Relaxed structures from a DFT study of PO(OMe)3 adsorbed on hydroxylated α-Al2O3(0001), with 15.3 bridging OH per nm²

They can include metastable forms and reference structures, such as a clean host or a free molecule. Learned potentials proposed many of the starting structures, and made any amorphous part.

A slab (Al49C3H30O88P), relaxed in r2SCAN+rVV10 with the first 35 atoms held:
171
Lattice="12.5758 0 0 -6.2879 10.891 0 0 0 28" pbc="T T F"
Al 0.001 0 5
Al 8.085 1.556 5
Al 3.594 3.112 5
Al -0.897 4.668 5
Al 7.187 6.224 5
Al 2.696 7.78 5
Al -1.796 9.335 5
O 11.002 0.59 5.137
O 1.299 1.069 5.137
O 3.871 1.453 5.137
O 6.511 2.146 5.137
O 9.383 2.625 5.137
O -0.621 3.009 5.137
O 2.019 3.702 5.137
O 4.892 4.181 5.137
O 7.464 4.565 5.137
O -2.472 5.258 5.137
O 0.401 5.737 5.137
O 2.972 6.121 5.137
O 5.612 6.814 5.137
O -4.091 7.293 5.137
O -1.519 7.677 5.137
O 1.121 8.369 5.137
O 3.994 8.848 5.137
O 6.565 9.233 5.137
O -3.37 9.925 5.137
O -0.498 10.404 5.137
O 2.074 10.789 5.137
Al 5.391 1.038 6.002
Al 0.899 2.594 6.002
Al 8.984 4.149 6.002
Al 4.492 5.705 6.002
Al 0.001 7.261 6.002
Al -4.49 8.817 6.002
Al 3.594 10.373 6.002
Al 2.696 0.52 6.28
Al 10.78 2.075 6.281
Al 6.288 3.632 6.281
Al 1.798 5.187 6.282
Al -2.694 6.742 6.28
Al 5.39 8.299 6.282
Al 0.899 9.853 6.28
O 4.274 0.065 7.276
O 6.788 0.56 7.279
O 9.595 0.932 7.282
O -0.216 1.621 7.28
O 2.3 2.115 7.28
O 5.106 2.489 7.278
O 7.869 3.179 7.28
O 10.384 3.67 7.277
O 0.618 4.043 7.28
O 3.376 4.735 7.281
O 5.891 5.229 7.279
O 8.702 5.601 7.279
O -1.112 6.285 7.281
O 1.4 6.783 7.279
O 4.207 7.159 7.28
O 6.971 7.845 7.282
O -3.093 8.336 7.275
O -0.284 8.71 7.277
O 2.476 9.403 7.284
O 4.991 9.895 7.279
O -4.776 10.267 7.277
Al -1.796 9.334 8.142
Al -6.288 10.889 8.148
Al 8.082 1.559 8.151
Al 3.597 3.114 8.158
Al -0.893 4.663 8.151
Al 7.188 6.221 8.155
Al 2.695 7.779 8.155
Al 5.391 1.038 8.606
Al 0.904 2.594 8.613
Al 8.983 4.151 8.609
Al 4.489 5.711 8.614
Al 0 7.255 8.612
Al -4.498 8.812 8.608
Al 3.583 10.377 8.615
O 8.346 0.127 9.475
O 11.185 0.479 9.469
O 1.116 0.964 9.466
O 3.877 1.664 9.465
O 6.692 2.046 9.467
O 9.203 2.519 9.461
O -0.616 3.228 9.465
O 2.213 3.578 9.477
O 4.704 4.079 9.461
O 7.466 4.797 9.458
O -2.282 5.138 9.468
O 0.223 5.626 9.468
O 2.973 6.35 9.467
O 5.796 6.71 9.472
O 8.3 7.186 9.47
O -1.525 7.885 9.459
O 1.297 8.259 9.47
O 3.801 8.751 9.468
O 6.564 9.457 9.467
O -3.194 9.803 9.459
O -0.694 10.293 9.456
Al 2.703 0.509 10.376
Al 10.784 2.073 10.388
Al 6.292 3.663 10.388
Al 1.817 5.179 10.391
Al -2.693 6.72 10.392
Al 5.384 8.301 10.389
Al 0.877 9.853 10.395
Al 12.557 0.021 10.715
Al 8.072 1.589 10.716
Al 3.603 3.111 10.738
Al -0.904 4.683 10.722
Al 7.169 6.255 10.734
Al 2.661 7.816 10.728
Al -1.833 9.306 10.702
H 4.903 0.397 11.614
O 6.853 0.516 11.589
O 9.598 1.096 11.568
O -0.416 1.54 11.631
O 2.494 1.972 11.634
H 0.328 2.167 11.648
O 5.15 2.768 11.628
O 7.681 3.114 11.611
O -2.033 3.551 11.61
H 8.43 3.732 11.637
O 0.635 4.199 11.572
O 3.185 4.643 11.627
O 6.025 5.142 11.586
O 8.709 5.75 11.565
O -1.314 6.198 11.631
O 1.552 6.663 11.611
O 4.204 7.347 11.578
O 6.771 7.78 11.638
O -2.958 8.193 11.6
H 7.524 8.397 11.63
O -0.292 8.902 11.578
O 2.244 9.347 11.619
O 5.145 9.787 11.612
O -4.769 10.445 11.584
O -2.23 10.822 11.614
H 3.949 5.245 11.654
H -0.569 6.822 11.664
H 2.984 9.975 11.655
H 5.579 1.917 11.778
H 2.931 1.666 12.436
H -1.639 3.26 12.435
H 6.298 4.764 12.424
H 1.948 6.393 12.442
H -2.563 7.979 12.449
H 5.556 9.495 12.428
H -4.644 10.845 12.444
H 7.029 0.245 12.499
H 9.748 1.346 12.479
H 0.799 4.474 12.473
H 8.895 5.994 12.471
H 4.357 7.63 12.479
H -0.175 9.198 12.488
H -4.516 8.843 13.977
H 3.952 3.084 14.101
O -0.295 10.417 14.147
O -2.615 9.475 14.319
O 3.883 1.06 14.368
H 5.537 2.34 14.355
C 4.496 2.339 14.677
C -3.999 9.462 14.709
H -4.412 10.472 14.701
P -1.629 10.628 14.72
H 4.413 2.523 15.748
H -4.093 9.038 15.709
O -1.624 10.699 16.311
H 0.243 9.856 16.679
H -1.139 8.743 16.85
C -0.789 9.764 17.015
H -0.87 10.014 18.07

A slab (Al49C3H30O88P), relaxed in r2SCAN+rVV10 with the first 35 atoms held:
171
Lattice="12.5758 0 0 -6.2879 10.891 0 0 0 28" pbc="T T F"
Al 0.001 0 5
Al 8.085 1.556 5
Al 3.594 3.112 5
Al -0.897 4.668 5
Al 7.187 6.224 5
Al 2.696 7.78 5
Al -1.796 9.335 5
O 11.002 0.59 5.137
O 1.299 1.069 5.137
O 3.871 1.453 5.137
O 6.511 2.146 5.137
O 9.383 2.625 5.137
O -0.621 3.009 5.137
O 2.019 3.702 5.137
O 4.892 4.181 5.137
O 7.464 4.565 5.137
O -2.472 5.258 5.137
O 0.401 5.737 5.137
O 2.972 6.121 5.137
O 5.612 6.814 5.137
O -4.091 7.293 5.137
O -1.519 7.677 5.137
O 1.121 8.369 5.137
O 3.994 8.848 5.137
O 6.565 9.233 5.137
O -3.37 9.925 5.137
O -0.498 10.404 5.137
O 2.074 10.789 5.137
Al 5.391 1.038 6.002
Al 0.899 2.594 6.002
Al 8.984 4.149 6.002
Al 4.492 5.705 6.002
Al 0.001 7.261 6.002
Al -4.49 8.817 6.002
Al 3.594 10.373 6.002
Al 2.695 0.519 6.28
Al 10.78 2.075 6.281
Al 6.289 3.631 6.281
Al 1.796 5.188 6.281
Al -2.693 6.742 6.281
Al 5.391 8.298 6.281
Al 0.899 9.854 6.281
O 4.273 0.067 7.281
O 6.788 0.56 7.278
O 9.598 0.933 7.28
O -0.217 1.62 7.279
O 2.295 2.116 7.278
O 5.105 2.488 7.28
O 7.87 3.176 7.282
O 10.384 3.669 7.28
O 0.613 4.044 7.278
O 3.377 4.735 7.278
O 5.893 5.226 7.277
O 8.702 5.599 7.28
O -1.115 6.29 7.28
O 1.399 6.785 7.279
O 4.211 7.157 7.279
O 6.972 7.843 7.282
O -3.092 8.339 7.278
O -0.283 8.714 7.277
O 2.48 9.401 7.282
O 4.993 9.893 7.279
O -4.776 10.267 7.28
Al 0.001 0 8.149
Al 3.59 3.115 8.149
Al -1.794 9.336 8.148
Al 8.085 1.552 8.15
Al -0.896 4.669 8.158
Al 7.19 6.218 8.151
Al 2.698 7.778 8.155
Al 5.38 1.045 8.613
Al 0.898 2.596 8.609
Al 8.986 4.146 8.614
Al 4.49 5.706 8.61
Al 0 7.264 8.611
Al -4.492 8.812 8.611
Al 3.59 10.37 8.611
O 8.361 0.122 9.464
O 11.184 0.468 9.469
O 1.102 0.96 9.467
O 3.85 1.681 9.46
O 6.697 2.033 9.472
O 9.201 2.519 9.474
O -0.616 3.218 9.47
O 2.198 3.602 9.465
O 4.709 4.074 9.456
O 7.467 4.782 9.468
O -2.28 5.133 9.472
O 0.211 5.633 9.461
O 2.973 6.355 9.457
O 5.803 6.695 9.469
O 8.306 7.182 9.466
O -1.516 7.907 9.46
O 1.302 8.266 9.47
O 3.809 8.744 9.47
O 6.565 9.444 9.47
O -3.195 9.813 9.471
O -0.688 10.307 9.463
Al 2.681 0.526 10.389
Al 10.79 2.066 10.387
Al 6.285 3.628 10.393
Al 1.8 5.217 10.393
Al -2.677 6.732 10.373
Al 5.391 8.277 10.39
Al 0.893 9.856 10.383
Al 8.069 1.578 10.72
Al 3.572 3.145 10.713
Al -0.887 4.669 10.739
Al 7.179 6.235 10.724
Al 2.675 7.809 10.734
Al -1.828 9.366 10.715
Al 6.258 10.869 10.718
O 5.105 2.653 11.534
O 4.055 0.011 11.603
O 6.954 0.449 11.629
H 4.8 0.636 11.617
O 9.61 1.096 11.572
O -0.435 1.487 11.647
O 2.376 2.062 11.601
O 7.667 3.094 11.645
O -2.008 3.537 11.627
O 0.653 4.333 11.634
O 3.186 4.671 11.603
O 6.042 5.111 11.602
H 3.939 5.283 11.635
O 8.721 5.757 11.568
O -1.308 6.21 11.616
O 1.526 6.701 11.578
H -0.531 6.795 11.644
O 4.217 7.312 11.564
O 6.774 7.754 11.635
O -2.925 8.211 11.619
O -0.293 8.915 11.589
O 2.277 9.336 11.631
O 5.137 9.749 11.614
H 3.035 9.947 11.638
O -4.769 10.456 11.593
H 0.406 1.961 11.661
H 8.412 3.72 11.657
H 7.524 8.372 11.658
H 1.088 3.503 11.854
H 7.42 0.1 12.394
H -1.582 3.269 12.446
H 6.389 4.813 12.445
H 1.762 6.329 12.43
H -2.433 7.862 12.367
H 5.538 9.474 12.441
H 9.791 1.375 12.469
H 2.638 1.798 12.499
H 5.227 2.732 12.48
H 8.885 6.042 12.466
H 4.38 7.552 12.476
H -0.181 9.27 12.472
H -4.598 10.771 12.485
H 7.194 2.167 13.906
H -3.221 9.139 13.997
O 2.806 1.06 14.202
O 5.238 1.735 14.246
H -1.811 8.214 14.592
O -1.555 10.231 14.595
H 6.923 0.583 14.69
C 6.619 1.629 14.659
C -2.432 9.095 14.747
P 4.119 0.774 14.789
H 6.736 2.08 15.645
H -2.85 9.076 15.755
O 4.141 0.906 16.373
H 2.401 2.019 16.643
H 3.912 2.963 16.645
C 3.445 2.026 16.953
H 3.525 1.91 18.03

A slab (Al49C3H30O88P), relaxed in r2SCAN+rVV10 with the first 35 atoms held:
171
Lattice="12.5758 0 0 -6.2879 10.891 0 0 0 28" pbc="T T F"
Al 0.001 0 5
Al 8.085 1.556 5
Al 3.594 3.112 5
Al -0.897 4.668 5
Al 7.187 6.224 5
Al 2.696 7.78 5
Al -1.796 9.335 5
O 11.002 0.59 5.137
O 1.299 1.069 5.137
O 3.871 1.453 5.137
O 6.511 2.146 5.137
O 9.383 2.625 5.137
O -0.621 3.009 5.137
O 2.019 3.702 5.137
O 4.892 4.181 5.137
O 7.464 4.565 5.137
O -2.472 5.258 5.137
O 0.401 5.737 5.137
O 2.972 6.121 5.137
O 5.612 6.814 5.137
O -4.091 7.293 5.137
O -1.519 7.677 5.137
O 1.121 8.369 5.137
O 3.994 8.848 5.137
O 6.565 9.233 5.137
O -3.37 9.925 5.137
O -0.498 10.404 5.137
O 2.074 10.789 5.137
Al 5.391 1.038 6.002
Al 0.899 2.594 6.002
Al 8.984 4.149 6.002
Al 4.492 5.705 6.002
Al 0.001 7.261 6.002
Al -4.49 8.817 6.002
Al 3.594 10.373 6.002
Al 2.696 0.519 6.28
Al 10.78 2.075 6.281
Al 6.289 3.631 6.281
Al 1.797 5.187 6.282
Al -2.694 6.743 6.28
Al 5.389 8.298 6.282
Al 0.899 9.854 6.281
O 4.276 0.065 7.28
O 6.79 0.56 7.279
O 9.599 0.933 7.28
O -0.216 1.621 7.281
O 2.298 2.115 7.279
O 5.108 2.489 7.278
O 7.869 3.177 7.282
O 10.382 3.671 7.279
O 0.615 4.043 7.278
O 3.376 4.732 7.282
O 5.89 5.226 7.278
O 8.698 5.601 7.279
O -1.117 6.289 7.279
O 1.399 6.782 7.277
O 4.206 7.156 7.281
O 6.969 7.845 7.28
O -3.093 8.339 7.277
O -0.283 8.712 7.277
O 2.48 9.401 7.28
O 4.993 9.894 7.279
O -4.775 10.268 7.28
Al -0.895 4.668 8.15
Al 7.185 6.222 8.147
Al -1.793 9.333 8.148
Al 0.001 -0.001 8.151
Al 8.088 1.554 8.152
Al 3.595 3.11 8.151
Al 2.694 7.778 8.156
Al 5.391 1.038 8.609
Al 0.896 2.596 8.611
Al 8.98 4.149 8.61
Al 4.482 5.707 8.615
Al 0.001 7.259 8.612
Al -4.495 8.819 8.609
Al 3.592 10.371 8.613
O 8.362 0.122 9.465
O 11.187 0.478 9.47
O 1.113 0.965 9.465
O 3.873 1.677 9.459
O 6.696 2.035 9.47
O 9.197 2.521 9.468
O -0.624 3.229 9.464
O 2.199 3.586 9.477
O 4.706 4.076 9.465
O 7.464 4.789 9.466
O -2.296 5.143 9.473
O 0.208 5.626 9.455
O 2.964 6.342 9.469
O 5.795 6.702 9.466
O 8.298 7.191 9.464
O -1.522 7.901 9.46
O 1.306 8.263 9.46
O 3.806 8.743 9.469
O 6.564 9.456 9.465
O -3.186 9.812 9.467
O -0.683 10.3 9.465
Al 2.699 0.517 10.373
Al 10.779 2.072 10.387
Al 6.29 3.63 10.386
Al 1.789 5.182 10.413
Al -2.694 6.742 10.38
Al 5.387 8.298 10.39
Al 0.903 9.85 10.384
Al 12.558 0.021 10.723
Al 8.064 1.576 10.724
Al 3.574 3.136 10.72
Al -0.918 4.682 10.716
Al 7.16 6.245 10.713
Al 2.669 7.789 10.733
Al -1.815 9.355 10.718
O 6.94 0.443 11.611
H 4.839 0.591 11.64
O 9.606 1.1 11.572
O -0.413 1.546 11.63
O 2.471 1.982 11.618
H 0.328 2.176 11.637
O 5.116 2.656 11.57
O 7.666 3.099 11.634
O -2.039 3.551 11.62
O 0.607 4.229 11.595
O 3.166 4.643 11.633
O 6.043 5.111 11.612
O 8.696 5.785 11.59
O -1.319 6.215 11.611
O 1.522 6.675 11.575
H -0.552 6.816 11.627
O 4.218 7.321 11.564
O 6.766 7.766 11.629
O -2.934 8.223 11.619
H 7.512 8.389 11.644
O -0.276 8.881 11.565
O 2.271 9.318 11.631
O 5.144 9.783 11.612
O -4.762 10.431 11.565
O -2.211 10.877 11.627
H 8.422 3.71 11.655
H 3.899 5.28 11.672
H 3.028 9.929 11.652
H 7.34 0.15 12.433
H 2.95 1.637 12.377
H -1.607 3.257 12.427
H 6.459 4.822 12.428
H -2.492 7.936 12.422
H 5.532 9.49 12.44
H 9.774 1.371 12.474
H 5.276 2.942 12.469
H 0.708 4.625 12.472
H 8.781 6.189 12.454
H 1.643 6.459 12.504
H 4.373 7.542 12.482
H -0.1 9.124 12.473
H -4.594 10.698 12.467
H -1.959 5.566 13.66
H 2.217 3.403 13.796
H 0.899 2.208 13.89
H 9.47 4.334 14.243
O 0.77 5.571 14.161
C 1.68 2.72 14.454
C -2.272 4.973 14.522
H 2.36 1.996 14.9
O -1.197 4.079 14.911
P 0.217 4.701 15.212
H -2.542 5.599 15.373
O 1.092 3.446 15.564
H 1.283 7.028 16.323
O 0.003 5.409 16.604
C 1.033 6.291 17.086
H 1.92 5.715 17.355
H 0.628 6.779 17.968

A slab (Al49C3H30O88P), relaxed in r2SCAN+rVV10 with the first 35 atoms held:
171
Lattice="12.5758 0 0 -6.2879 10.891 0 0 0 28" pbc="T T F"
Al 0.001 0 5
Al 8.085 1.556 5
Al 3.594 3.112 5
Al -0.897 4.668 5
Al 7.187 6.224 5
Al 2.696 7.78 5
Al -1.796 9.335 5
O 11.002 0.59 5.137
O 1.299 1.069 5.137
O 3.871 1.453 5.137
O 6.511 2.146 5.137
O 9.383 2.625 5.137
O -0.621 3.009 5.137
O 2.019 3.702 5.137
O 4.892 4.181 5.137
O 7.464 4.565 5.137
O -2.472 5.258 5.137
O 0.401 5.737 5.137
O 2.972 6.121 5.137
O 5.612 6.814 5.137
O -4.091 7.293 5.137
O -1.519 7.677 5.137
O 1.121 8.369 5.137
O 3.994 8.848 5.137
O 6.565 9.233 5.137
O -3.37 9.925 5.137
O -0.498 10.404 5.137
O 2.074 10.789 5.137
Al 5.391 1.038 6.002
Al 0.899 2.594 6.002
Al 8.984 4.149 6.002
Al 4.492 5.705 6.002
Al 0.001 7.261 6.002
Al -4.49 8.817 6.002
Al 3.594 10.373 6.002
Al 2.695 0.52 6.281
Al 10.78 2.075 6.281
Al 6.288 3.631 6.281
Al 1.798 5.186 6.281
Al -2.694 6.742 6.281
Al 5.391 8.299 6.281
Al 0.899 9.854 6.28
O 4.275 0.064 7.279
O 6.789 0.559 7.277
O 9.598 0.933 7.279
O -0.217 1.621 7.28
O 2.296 2.115 7.275
O 5.107 2.489 7.279
O 7.869 3.177 7.282
O 10.381 3.671 7.279
O 0.614 4.045 7.277
O 3.378 4.734 7.278
O 5.891 5.227 7.278
O 8.699 5.6 7.281
O -1.115 6.288 7.281
O 1.399 6.783 7.279
O 4.209 7.157 7.279
O 6.97 7.845 7.282
O -3.092 8.338 7.279
O -0.283 8.712 7.278
O 2.479 9.4 7.281
O 4.993 9.894 7.28
O -4.774 10.267 7.28
Al 8.084 1.554 8.149
Al -1.795 9.336 8.148
Al 0.003 0 8.152
Al 3.593 3.111 8.154
Al -0.895 4.665 8.15
Al 7.186 6.222 8.152
Al 2.699 7.778 8.151
Al 5.383 1.042 8.613
Al 0.899 2.592 8.612
Al 8.979 4.149 8.611
Al 4.489 5.704 8.612
Al 0 7.261 8.609
Al -4.493 8.819 8.612
Al 3.593 10.373 8.611
O 8.363 0.121 9.464
O 11.187 0.476 9.468
O 1.111 0.96 9.465
O 3.86 1.673 9.455
O 6.699 2.033 9.469
O 9.199 2.522 9.469
O -0.622 3.233 9.461
O 2.203 3.595 9.458
O 4.703 4.075 9.463
O 7.461 4.787 9.468
O -2.289 5.144 9.47
O 0.212 5.632 9.466
O 2.97 6.347 9.463
O 5.796 6.702 9.47
O 8.298 7.187 9.466
O -1.516 7.9 9.462
O 1.302 8.259 9.471
O 3.807 8.745 9.468
O 6.567 9.454 9.471
O -3.191 9.81 9.476
O -0.682 10.301 9.462
Al 2.695 0.523 10.406
Al 10.787 2.073 10.38
Al 6.28 3.629 10.392
Al 1.8 5.183 10.382
Al -2.694 6.74 10.373
Al 5.39 8.296 10.389
Al 0.899 9.855 10.38
Al 12.559 0.018 10.723
Al 8.068 1.579 10.719
Al 3.564 3.124 10.728
Al -0.918 4.688 10.724
Al 7.165 6.241 10.724
Al 2.671 7.799 10.723
Al -1.817 9.355 10.713
O 5.116 2.655 11.535
O 6.954 0.446 11.626
H 4.813 0.612 11.635
O 9.61 1.099 11.566
O -0.419 1.543 11.625
O 2.435 2.001 11.59
H 0.345 2.147 11.636
O 7.669 3.1 11.637
O -2.037 3.552 11.618
H 8.417 3.723 11.645
O 0.624 4.212 11.561
O 3.166 4.654 11.624
O 6.031 5.115 11.602
H 3.928 5.257 11.648
O 8.709 5.764 11.568
O -1.316 6.213 11.631
O 1.545 6.668 11.608
H -0.551 6.814 11.647
O 4.212 7.326 11.57
O 6.765 7.763 11.635
O -2.928 8.21 11.617
O -0.279 8.894 11.584
O 2.276 9.325 11.629
O 5.143 9.778 11.614
H 3.037 9.932 11.638
O -4.773 10.447 11.606
O -2.213 10.871 11.619
H 7.512 8.384 11.665
H 7.404 0.11 12.405
H -1.609 3.251 12.423
H 6.373 4.817 12.447
H 1.943 6.371 12.43
H -2.455 7.86 12.376
H 5.557 9.492 12.433
H 9.805 1.353 12.467
H 2.703 1.804 12.501
H 5.269 2.733 12.478
H 0.82 4.425 12.472
H 8.865 6.051 12.467
H 4.376 7.596 12.473
H -0.151 9.25 12.464
H -4.635 10.827 12.476
H -2.911 9.538 13.748
H 7.481 2.343 13.858
O 3.084 1.403 14.297
O 5.527 2.033 14.308
H -1.641 8.526 14.503
C -2.246 9.426 14.604
O -1.312 10.529 14.626
H 7.168 0.802 14.713
C 6.919 1.861 14.658
P 4.399 1.081 14.857
H -2.806 9.388 15.539
H 7.107 2.336 15.622
O 4.464 1.189 16.442
H 4.349 3.257 16.707
H 2.796 2.387 16.786
C 3.853 2.345 17.045
H 3.979 2.233 18.118
